Relaxed structures from a DFT study of gaseous SiH3(iPr); name: isopropylsilane

They can include metastable forms and fragments. An ion may have rearranged or come apart. Learned potentials proposed many of the starting structures.

The neutral form of SiH3(iPr) (3 C, 10 H and 1 Si atoms, singlet), relaxed in ωB97X-D3(BJ):
14
pbc="F F F"
Si -1.57 0.563 -0.035
H -1.803 1.945 0.467
H -2.113 -0.398 0.965
H -2.321 0.388 -1.31
C 0.495 -1.164 -0.853
C 0.263 0.245 -0.291
C 1.039 0.47 1.013
H 1.568 -1.352 -1.029
H 0.138 -1.934 -0.148
H -0.033 -1.317 -1.808
H 0.608 0.983 -1.038
H 0.705 -0.23 1.798
H 2.121 0.309 0.867
H 0.902 1.493 1.401

The cation of SiH3(iPr) (3 C, 10 H and 1 Si atoms, charge +1, doublet), relaxed in ωB97X-D3(BJ):
14
pbc="F F F"
Si -1.674 0.588 -0.032
H -1.646 1.982 0.441
H -2.012 -0.441 0.966
H -2.178 0.373 -1.398
C 0.448 -1.189 -0.848
C 0.418 0.194 -0.291
C 1 0.479 1.052
H 1.501 -1.373 -1.157
H 0.2 -1.958 -0.1
H -0.161 -1.314 -1.754
H 0.485 1.015 -1.031
H 0.749 -0.289 1.8
H 2.105 0.449 0.921
H 0.765 1.484 1.431
